Relaxed structures from a DFT study of Al on Ga's site at the threading mixed (a+c) dislocation in GaN (P63mc)

They can include metastable forms and reference structures, such as a clean host or a free molecule. Learned potentials proposed many of the starting structures, and made any amorphous part.

The defect in the dipole's cell (AlGa335N336, charge -2), relaxed in r2SCAN:
672
Lattice="19.2073 -19.3712 2.4399 18.9034 19.3712 -3.2153 0 0 10.3674" pbc="T T T"
N 16.96 11.997 -1.866
N 21.715 9.216 -1.77
N 20.174 11.986 -1.754
N 23.34 11.995 -1.79
N 15.49 14.847 -1.806
N 18.735 14.771 -1.655
Ga 13.679 10.166 -1.561
N 21.925 14.762 -1.634
Ga 28.048 7.45 -1.5
Ga 26.454 10.163 -1.366
N 20.629 17.536 -1.43
N 17.454 17.576 -1.439
Ga 16.893 10.118 -1.276
Ga 15.34 12.95 -1.317
Ga 24.917 7.425 -1.195
Ga 23.301 10.159 -1.175
Ga 24.94 12.915 -1.182
Ga 26.631 4.718 -1.123
Ga 18.548 7.349 -1.134
Ga 21.761 7.388 -1.079
Ga 20.115 10.133 -1.145
Ga 18.574 12.899 -1.126
Ga 21.775 12.906 -1.087
Ga 17.156 15.699 -0.997
Ga 20.348 4.611 -0.9
Ga 23.521 4.647 -0.931
Ga 20.36 15.671 -0.936
Ga 28.594 2.092 -0.797
Ga 25.464 1.913 -0.691
Ga 19.081 18.451 -0.711
Ga 35.331 0.976 -0.628
Ga 32.197 1.268 -0.622
Ga 19.148 1.819 -0.605
Ga 22.308 1.864 -0.622
Ga 30.314 -0.513 -0.498
N 32.571 4.799 -0.406
Ga 21.062 -0.929 -0.286
Ga 24.223 -0.89 -0.32
Ga 27.361 -0.807 -0.344
N 7.059 4.642 -0.292
Ga 12.851 0.55 -0.129
Ga 34.166 3.789 -0.116
N 10.317 4.581 -0.139
N 8.847 7.401 -0.077
Ga 26.21 -3.633 0.014
Ga 9.876 0.842 0.018
Ga 3.562 0.917 0.048
Ga 6.726 0.911 0.031
N 31.307 -4.394 0.116
N 10.515 10.214 0.087
Ga 29.481 -3.556 0.217
N 12.104 7.338 0.199
Ga 16.792 -3.798 0.327
Ga 5.433 3.695 0.256
Ga 8.637 3.667 0.315
N 13.649 4.438 0.346
N 29.567 4.801 0.271
Ga 7.204 6.47 0.443
N 27.987 7.471 0.44
N 13.724 10.179 0.412
Ga 11.9 3.591 0.524
Ga 10.421 6.418 0.619
N 15.332 7.28 0.582
N 26.41 10.184 0.578
Ga 31.276 -6.288 0.72
N 12.208 -4.768 0.735
Ga 31.208 4.078 0.707
N 16.922 10.123 0.689
N 15.381 12.97 0.651
Ga 15.397 -6.584 0.844
N 26.605 4.693 0.819
N 18.571 7.329 0.83
N 24.897 7.42 0.751
N 20.12 10.136 0.812
N 23.283 10.168 0.776
N 18.578 12.919 0.834
N 24.897 12.945 0.767
N 10.647 -7.437 0.891
Ga 29.613 6.603 0.893
N 21.766 7.376 0.876
Ga 12.077 9.211 0.852
N 21.754 12.929 0.867
N 33.485 -1.649 1.002
N 17.16 4.498 0.951
N 23.536 4.624 1.02
Ga 13.661 6.291 0.99
N 17.144 15.731 0.964
N 20.33 15.705 1.02
Ga 13.845 -9.268 1.082
N 20.382 4.58 1.059
Ga 28.022 9.274 1.067
Ga 13.698 12.052 1.068
N 7.553 -7.387 1.24
Ga 13.848 -4.038 1.193
N 28.647 2.012 1.153
Ga 15.276 9.169 1.182
N 19.043 18.495 1.243
Ga 12.28 -6.578 1.343
N 9.226 -4.667 1.269
Ga 33.128 -3.536 1.25
N 35.353 1.035 1.332
N 32.232 1.349 1.317
N 22.341 1.831 1.335
N 25.499 1.877 1.267
Ga 26.507 6.534 1.319
Ga 24.881 9.25 1.346
N 30.294 -0.524 1.427
N 16.03 1.61 1.378
N 19.181 1.772 1.354
Ga 28.208 3.841 1.409
Ga 16.952 6.395 1.412
Ga 18.51 9.198 1.407
Ga 16.934 11.98 1.351
Ga 23.341 11.992 1.444
Ga 15.46 14.8 1.407
Ga 10.697 -9.24 1.507
N 6.16 -4.609 1.496
Ga 23.375 6.48 1.526
Ga 21.718 9.225 1.46
Ga 20.158 11.977 1.472
N 11.195 -1.986 1.562
N 24.244 -0.925 1.634
N 27.37 -0.846 1.604
Ga 15.663 3.484 1.64
Ga 20.193 6.449 1.557
Ga 18.706 14.746 1.566
Ga 21.904 14.746 1.595
N 8.051 -1.853 1.679
N 14.757 -1.381 1.71
N 17.909 -1.072 1.736
N 21.086 -0.97 1.671
Ga 35.139 -0.853 1.746
Ga 25.147 3.735 1.686
Ga 9.167 -6.505 1.784
N 4.891 -1.834 1.757
N 12.835 0.568 1.802
Ga 18.833 3.648 1.763
Ga 22.01 3.697 1.778
N 34.138 3.872 1.814
Ga 17.428 17.536 1.785
Ga 20.6 17.512 1.797
Ga 10.833 -3.823 1.852
N 23.028 -3.713 1.946
Ga 32.113 -0.581 1.879
N 19.874 -3.756 2.028
N 26.229 -3.671 1.974
N 3.586 0.941 2.003
N 6.747 0.936 1.986
N 9.887 0.877 1.969
Ga 23.975 0.95 2.049
Ga 27.156 1.036 1.983
Ga 30.353 1.466 2.017
N 23.057 -14.725 2.12
Ga 7.766 -3.71 2.133
Ga 17.683 0.816 2.126
Ga 20.815 0.907 2.09
Ga 33.843 2.017 2.129
N 19.894 -14.72 2.194
N 24.818 -11.967 2.246
N 21.621 -6.489 2.192
N 24.812 -6.459 2.167
N 29.48 -3.546 2.153
N 5.455 3.717 2.214
N 21.624 -11.98 2.271
N 23.264 -9.225 2.259
N 26.479 -9.195 2.312
N 28.052 -6.396 2.311
N 16.77 -3.887 2.264
Ga 4.629 -3.693 2.254
Ga 29.042 -1.665 2.338
Ga 14.657 0.573 2.263
N 8.663 3.697 2.277
N 16.782 -14.651 2.39
N 18.473 -11.966 2.438
N 20.091 -9.246 2.364
N 18.473 -6.54 2.38
Ga 19.559 -1.889 2.45
Ga 22.72 -1.841 2.387
Ga 25.883 -1.79 2.372
Ga 12.869 -1.387 2.405
Ga 9.699 -1.002 2.379
Ga 6.516 -0.932 2.446
N 7.222 6.488 2.403
Ga 19.602 -18.452 2.526
Ga 16.391 -2.039 2.544
Ga 3.343 -0.925 2.487
N 11.928 3.592 2.479
N 31.072 3.763 2.525
N 16.937 -9.256 2.628
N 10.454 6.435 2.585
Ga 21.468 -15.685 2.723
N 31.346 -6.297 2.698
Ga 21.492 -4.624 2.694
Ga 24.666 -4.582 2.662
Ga 11.556 1.705 2.697
Ga 2.039 1.845 2.732
Ga 5.206 1.849 2.705
Ga 8.379 1.818 2.712
Ga 18.332 -15.676 2.841
Ga 23.219 -12.908 2.85
N 15.338 -11.929 2.762
Ga 23.238 -7.37 2.843
N 15.34 -6.564 2.782
Ga 27.921 -4.491 2.777
N 29.551 6.539 2.833
N 12.113 9.206 2.824
Ga 20.06 -12.919 2.945
Ga 21.695 -10.153 2.939
Ga 24.872 -10.124 2.906
Ga 26.442 -7.324 2.892
Ga 18.388 -4.684 2.867
Ga 7.087 4.615 2.931
Ga 32.672 4.686 2.878
Ga 28.082 -10.109 3.024
N 13.787 -9.239 3.022
Ga 20.089 -7.409 2.956
N 13.728 -3.788 3.017
N 13.734 6.312 2.966
N 27.974 9.244 3.008
N 13.722 12.069 3.041
Ga 18.552 -10.162 3.125
Ga 29.678 -7.267 3.129
Ga 10.345 4.535 3.077
Ga 8.846 7.383 3.14
Ga 16.939 -12.883 3.186
N 12.207 -11.892 3.209
Ga 16.969 -7.44 3.244
N 33.135 -3.525 3.21
N 15.312 9.174 3.154
N 12.214 -6.528 3.283
Ga 15.318 -4.724 3.339
N 28.105 3.748 3.348
N 26.452 6.49 3.263
N 24.855 9.234 3.293
Ga 10.487 10.2 3.299
N 16.96 11.997 3.318
N 10.639 -9.207 3.448
Ga 31.386 -4.434 3.363
N 16.985 6.375 3.379
Ga 12.078 7.304 3.41
N 18.53 9.195 3.368
N 21.715 9.216 3.413
N 20.174 11.986 3.429
N 23.34 11.996 3.394
N 15.49 14.848 3.378
Ga 15.414 -10.141 3.458
Ga 29.712 4.741 3.522
N 20.187 6.426 3.514
N 23.344 6.449 3.477
N 18.734 14.773 3.528
N 21.924 14.763 3.55
Ga 13.835 -12.802 3.601
N 15.562 3.508 3.567
N 25.079 3.682 3.633
Ga 13.753 4.428 3.608
Ga 13.679 10.166 3.623
Ga 13.84 -7.443 3.681
N 9.107 -6.464 3.728
N 35.11 -0.808 3.698
N 18.787 3.615 3.72
N 21.96 3.653 3.732
Ga 28.048 7.448 3.682
N 17.452 17.58 3.745
N 10.736 -3.742 3.788
N 32.088 -0.563 3.815
Ga 15.295 7.289 3.793
Ga 26.454 10.163 3.818
N 20.628 17.537 3.754
Ga 12.268 -10.108 3.879
N 27.087 0.978 3.943
Ga 16.893 10.118 3.907
Ga 15.34 12.95 3.867
Ga 12.353 -4.726 3.981
N 20.761 0.856 4.044
N 23.912 0.895 4.005
N 30.287 1.355 3.956
Ga 18.548 7.349 4.05
Ga 24.917 7.425 3.988
Ga 20.115 10.133 4.039
Ga 23.301 10.159 4.009
Ga 24.94 12.915 4.002
Ga 10.711 -7.416 4.135
N 7.7 -3.663 4.08
N 17.63 0.781 4.075
N 33.838 2.102 4.08
Ga 26.627 4.717 4.062
Ga 21.76 7.388 4.105
Ga 18.573 12.9 4.057
Ga 21.775 12.907 4.097
N 4.581 -3.654 4.205
Ga 33.466 -1.731 4.222
N 14.624 0.547 4.196
Ga 17.099 4.552 4.165
Ga 17.155 15.702 4.187
Ga 20.36 15.672 4.248
N 22.668 -1.893 4.342
N 25.832 -1.846 4.327
N 28.97 -1.751 4.293
N 12.82 -1.321 4.34
N 9.639 -0.955 4.338
Ga 20.347 4.611 4.283
Ga 23.52 4.647 4.253
N 19.509 -1.944 4.404
N 3.295 -0.883 4.441
N 6.458 -0.887 4.402
Ga 28.591 2.089 4.387
N 19.625 -18.419 4.482
Ga 7.578 -7.386 4.481
Ga 9.256 -4.69 4.513
N 16.39 -2.116 4.494
Ga 25.463 1.913 4.492
Ga 19.08 18.452 4.473
N 21.441 -4.666 4.646
N 24.635 -4.619 4.622
Ga 35.328 0.978 4.557
Ga 32.196 1.269 4.562
Ga 15.993 1.719 4.598
Ga 19.148 1.819 4.578
Ga 22.308 1.864 4.561
N 21.484 -15.662 4.677
Ga 6.153 -4.624 4.732
N 27.906 -4.547 4.746
Ga 30.315 -0.517 4.68
N 11.49 1.778 4.655
N 1.991 1.888 4.686
N 5.159 1.889 4.66
N 8.334 1.863 4.669
N 18.337 -15.641 4.791
N 23.225 -12.892 4.804
N 23.214 -7.387 4.798
N 18.312 -4.743 4.812
Ga 11.147 -2.067 4.795
Ga 27.361 -0.808 4.84
N 32.562 4.786 4.809
N 20.051 -12.902 4.894
N 21.678 -10.151 4.89
N 24.874 -10.122 4.864
N 20.042 -7.43 4.903
N 26.441 -7.342 4.855
Ga 8.023 -1.884 4.906
Ga 14.732 -1.284 4.948
Ga 21.061 -0.929 4.898
Ga 24.222 -0.89 4.863
N 7.058 4.642 4.892
N 28.102 -10.11 4.99
Ga 4.864 -1.855 4.985
Ga 17.886 -0.998 4.958
N 10.317 4.581 5.045
N 16.908 -12.861 5.128
N 18.516 -10.162 5.07
N 29.71 -7.285 5.103
Ga 12.851 0.55 5.054
Ga 34.16 3.79 5.086
N 8.847 7.401 5.106
Ga 18.088 -17.506 5.245
N 16.9 -7.471 5.187
Ga 23.009 -3.678 5.173
Ga 26.21 -3.633 5.197
Ga 9.876 0.843 5.202
Ga 3.562 0.918 5.232
Ga 6.726 0.911 5.215
Ga 23.096 -14.752 5.349
N 15.202 -4.813 5.278
N 31.307 -4.393 5.3
Ga 19.862 -3.712 5.261
N 10.515 10.213 5.27
Ga 19.946 -14.757 5.428
N 15.358 -10.159 5.4
Ga 21.623 -6.461 5.424
Ga 24.799 -6.43 5.393
Ga 29.481 -3.556 5.4
Ga 5.432 3.695 5.44
N 12.104 7.338 5.382
N 13.766 -12.841 5.54
Ga 21.657 -11.991 5.504
Ga 24.834 -11.977 5.472
Ga 23.274 -9.215 5.489
Ga 26.472 -9.19 5.534
Ga 28.021 -6.375 5.529
Ga 16.792 -3.798 5.51
Ga 8.637 3.667 5.499
N 13.649 4.438 5.529
N 29.567 4.789 5.462
Ga 16.851 -14.708 5.632
Ga 20.118 -9.238 5.601
N 13.766 -7.479 5.62
Ga 18.495 -6.509 5.621
Ga 7.204 6.47 5.627
N 27.987 7.469 5.622
N 13.724 10.179 5.596
Ga 18.524 -11.987 5.677
Ga 11.9 3.591 5.708
N 12.205 -10.138 5.82
Ga 10.421 6.418 5.802
N 15.332 7.28 5.765
N 26.411 10.183 5.762
N 15.381 12.97 5.835
Ga 16.984 -9.266 5.87
Ga 31.276 -6.288 5.904
N 12.208 -4.768 5.919
Ga 31.202 4.061 5.918
N 24.898 7.419 5.934
N 16.922 10.123 5.873
Ga 15.4 -11.972 6.005
Ga 15.397 -6.583 6.027
N 26.602 4.692 6.004
N 18.571 7.329 6.013
Ga 12.077 9.211 6.036
N 20.12 10.136 5.996
N 23.283 10.167 5.959
N 18.578 12.919 6.018
N 24.898 12.945 5.95
N 10.646 -7.435 6.075
N 17.16 4.498 6.135
Ga 29.612 6.597 6.076
N 21.766 7.376 6.059
N 21.754 12.928 6.051
N 17.144 15.731 6.148
N 33.485 -1.647 6.186
N 20.382 4.58 6.243
N 23.534 4.624 6.204
Ga 13.661 6.29 6.174
N 20.33 15.705 6.204
Ga 13.844 -9.268 6.265
N 28.643 2.008 6.338
Ga 28.022 9.272 6.251
Ga 13.698 12.052 6.251
N 7.553 -7.387 6.424
Ga 13.849 -4.038 6.377
Ga 33.128 -3.535 6.434
Ga 15.276 9.169 6.366
N 19.044 18.495 6.427
Ga 12.278 -11.935 6.457
Ga 12.279 -6.578 6.527
N 9.226 -4.667 6.453
N 35.342 1.047 6.518
N 32.219 1.356 6.501
N 19.181 1.772 6.538
N 22.341 1.831 6.518
N 25.497 1.877 6.45
Ga 26.507 6.533 6.504
Ga 24.881 9.25 6.53
Ga 16.934 11.98 6.535
N 30.295 -0.535 6.609
N 16.029 1.61 6.562
Ga 28.203 3.837 6.594
Ga 16.952 6.395 6.595
Ga 18.51 9.198 6.59
Ga 21.718 9.225 6.643
Ga 23.341 11.992 6.628
Ga 15.46 14.8 6.591
Ga 10.696 -9.239 6.691
N 6.159 -4.609 6.68
N 11.194 -1.986 6.745
Ga 20.192 6.449 6.741
Ga 23.375 6.48 6.709
Ga 20.158 11.977 6.655
Ga 18.706 14.745 6.75
N 24.244 -0.925 6.818
N 27.37 -0.847 6.789
Ga 15.663 3.484 6.824
Ga 21.904 14.746 6.779
N 8.05 -1.853 6.863
N 4.891 -1.833 6.941
N 14.756 -1.382 6.894
N 17.909 -1.072 6.92
N 21.086 -0.97 6.855
Ga 35.138 -0.846 6.93
Ga 18.832 3.648 6.946
Ga 25.145 3.734 6.87
Ga 9.166 -6.504 6.968
Ga 10.832 -3.823 7.036
N 12.835 0.568 6.986
Ga 22.009 3.697 6.962
N 34.09 3.906 7.03
Ga 17.428 17.535 6.969
Ga 20.6 17.512 6.981
N 23.028 -3.713 7.129
Ga 32.115 -0.582 7.063
N 18.041 -17.454 7.199
N 19.874 -3.756 7.212
N 26.229 -3.672 7.158
N 3.585 0.942 7.187
N 6.746 0.936 7.169
N 9.886 0.877 7.153
Ga 23.974 0.949 7.233
Ga 27.151 1.034 7.169
Ga 30.336 1.432 7.193
N 23.056 -14.725 7.304
Ga 7.766 -3.71 7.317
N 29.48 -3.549 7.337
Ga 17.683 0.816 7.31
Ga 20.814 0.907 7.274
Ga 33.828 2.035 7.314
N 19.891 -14.72 7.378
N 24.817 -11.968 7.43
N 23.263 -9.225 7.443
N 21.62 -6.49 7.376
N 24.811 -6.459 7.35
N 16.77 -3.888 7.448
Ga 4.629 -3.693 7.437
Ga 14.657 0.573 7.447
N 5.453 3.718 7.397
N 21.623 -11.98 7.455
N 20.09 -9.247 7.548
N 26.479 -9.196 7.495
N 28.052 -6.397 7.494
Ga 29.04 -1.67 7.524
N 8.663 3.697 7.46
N 16.774 -14.655 7.577
N 18.471 -11.967 7.621
N 18.472 -6.541 7.564
Ga 19.559 -1.889 7.633
Ga 22.719 -1.841 7.571
Ga 25.882 -1.791 7.556
Ga 12.868 -1.386 7.588
Ga 9.698 -1.002 7.563
Ga 6.515 -0.931 7.63
N 7.222 6.488 7.587
Ga 19.601 -18.452 7.709
Ga 16.391 -2.039 7.727
Ga 3.342 -0.925 7.671
N 11.928 3.592 7.662
N 31.122 3.818 7.738
N 16.936 -9.258 7.812
Ga 24.665 -4.583 7.846
N 10.454 6.435 7.769
Ga 21.467 -15.685 7.908
N 15.33 -11.937 7.948
N 31.346 -6.297 7.881
Ga 21.492 -4.624 7.877
Ga 11.556 1.705 7.881
Ga 2.037 1.846 7.916
Ga 5.205 1.849 7.889
Ga 8.378 1.819 7.896
Ga 18.329 -15.677 8.025
Ga 23.218 -12.908 8.033
Ga 23.237 -7.371 8.027
N 15.34 -6.565 7.966
Ga 27.92 -4.493 7.961
N 29.547 6.545 8.012
N 12.113 9.206 8.008
Ga 20.059 -12.92 8.129
Ga 21.695 -10.153 8.123
Ga 24.872 -10.124 8.09
Ga 20.088 -7.41 8.14
Ga 26.442 -7.324 8.076
Ga 18.388 -4.685 8.051
Ga 7.087 4.615 8.114
Al 32.667 4.708 8.077
Ga 28.082 -10.109 8.208
N 13.787 -9.24 8.205
N 13.728 -3.789 8.201
N 13.734 6.311 8.15
N 27.973 9.246 8.192
N 13.722 12.069 8.224
Ga 18.551 -10.163 8.309
Ga 29.678 -7.267 8.313
Ga 10.345 4.535 8.261
Ga 8.846 7.383 8.323
N 15.312 9.174 8.338
Ga 16.936 -12.884 8.369
N 12.21 -11.897 8.399
Ga 16.968 -7.441 8.428
N 33.135 -3.524 8.394
N 26.453 6.491 8.447
N 12.214 -6.529 8.467
Ga 15.318 -4.725 8.523
Ga 31.386 -4.435 8.547
N 28.112 3.751 8.531
N 24.855 9.234 8.477
Ga 10.487 10.2 8.483
Ga 15.412 -10.145 8.641
N 10.639 -9.208 8.632
N 16.985 6.375 8.562
Ga 12.078 7.304 8.594
N 18.53 9.195 8.552
Ga 29.72 4.748 8.699
N 20.187 6.426 8.698
N 23.344 6.449 8.66
Ga 13.832 -12.813 8.802
N 15.563 3.508 8.751
N 25.082 3.682 8.817
Ga 13.753 4.428 8.792
Ga 13.84 -7.445 8.864
N 9.107 -6.465 8.911
N 35.11 -0.808 8.882
N 18.787 3.615 8.904
N 21.961 3.653 8.916
N 10.736 -3.742 8.971
N 32.087 -0.562 8.998
Ga 15.295 7.289 8.976
Ga 12.268 -10.109 9.063
N 27.088 0.98 9.128
N 30.289 1.359 9.133
Ga 12.353 -4.727 9.165
N 20.761 0.856 9.227
N 23.912 0.896 9.189
Ga 10.711 -7.417 9.319
N 7.7 -3.663 9.263
N 17.63 0.781 9.259
N 33.839 2.098 9.262
Ga 17.099 4.552 9.349
N 4.581 -3.654 9.389
Ga 33.466 -1.731 9.406
N 14.624 0.547 9.379
N 22.668 -1.893 9.525
N 25.832 -1.846 9.511
N 28.971 -1.75 9.478
N 12.82 -1.321 9.524
N 9.639 -0.956 9.522
N 19.509 -1.944 9.588
N 3.295 -0.883 9.625
N 6.458 -0.887 9.586
N 19.622 -18.417 9.666
Ga 7.578 -7.387 9.664
Ga 9.256 -4.691 9.697
N 16.39 -2.116 9.678
N 21.441 -4.665 9.829
N 24.635 -4.619 9.805
Ga 15.993 1.719 9.781
N 11.491 1.778 9.839
N 5.16 1.889 9.844
N 21.48 -15.661 9.861
Ga 6.153 -4.624 9.915
N 27.906 -4.547 9.93
N 1.991 1.888 9.87
N 8.334 1.863 9.852
N 18.326 -15.638 9.976
N 23.224 -12.892 9.988
N 24.874 -10.122 10.048
N 23.214 -7.387 9.981
N 26.441 -7.342 10.039
N 18.312 -4.743 9.996
Ga 11.147 -2.068 9.978
N 20.05 -12.902 10.078
N 21.678 -10.152 10.074
N 20.042 -7.43 10.087
Ga 8.023 -1.884 10.09
Ga 14.732 -1.284 10.132
Ga 17.886 -0.998 10.142
N 28.101 -10.11 10.174
Ga 4.864 -1.855 10.169
N 16.909 -12.858 10.31
N 18.515 -10.162 10.254
N 29.711 -7.285 10.286
Ga 18.083 -17.504 10.43
N 16.899 -7.472 10.371
Ga 19.862 -3.712 10.444
Ga 23.009 -3.678 10.357
Ga 23.095 -14.752 10.533
N 15.202 -4.813 10.462
Ga 19.941 -14.756 10.612
N 15.356 -10.161 10.582
Ga 21.623 -6.461 10.608
Ga 24.799 -6.43 10.577
N 13.772 -12.876 10.746
Ga 21.657 -11.991 10.688
Ga 24.834 -11.977 10.656
Ga 23.273 -9.215 10.673
Ga 26.472 -9.189 10.718
Ga 28.021 -6.375 10.713
Ga 16.838 -14.705 10.813
Ga 20.118 -9.238 10.785
N 13.766 -7.48 10.804
Ga 18.494 -6.51 10.805
Ga 18.524 -11.986 10.861
N 12.208 -10.14 11.003
Ga 16.983 -9.267 11.053
Ga 15.398 -11.973 11.187
Ga 12.279 -11.939 11.635
N 18.042 -17.454 12.384
